Relaxed crystal structures

Ca4Se3 (R-3m), relaxed in r2SCAN+rVV10:
{"group": "R-3m", "cell": {"a": 4.134, "c": 40.603}, "sites": [["Ca", "6c", 0, 0, 0.1272], ["Ca", "6c", 0, 0, 0.3755], ["Se", "3a", 0, 0, 0], ["Se", "6c", 0, 0, 0.2485]]}

Sr4Se3 (R-3m), relaxed in r2SCAN+rVV10:
{"group": "R-3m", "cell": {"a": 4.385, "c": 43.295}, "sites": [["Sr", "6c", 0, 0, 0.1259], ["Sr", "6c", 0, 0, 0.375], ["Se", "3a", 0, 0, 0], ["Se", "6c", 0, 0, 0.2495]]}

Ca4Se3 (Pm-3m), relaxed in r2SCAN+rVV10:
{"group": "Pm-3m", "cell": {"a": 5.872}, "sites": [["Ca", "1a", 0, 0, 0], ["Ca", "3c", 0, 0.5, 0.5], ["Se", "3d", 0.5, 0, 0]]}
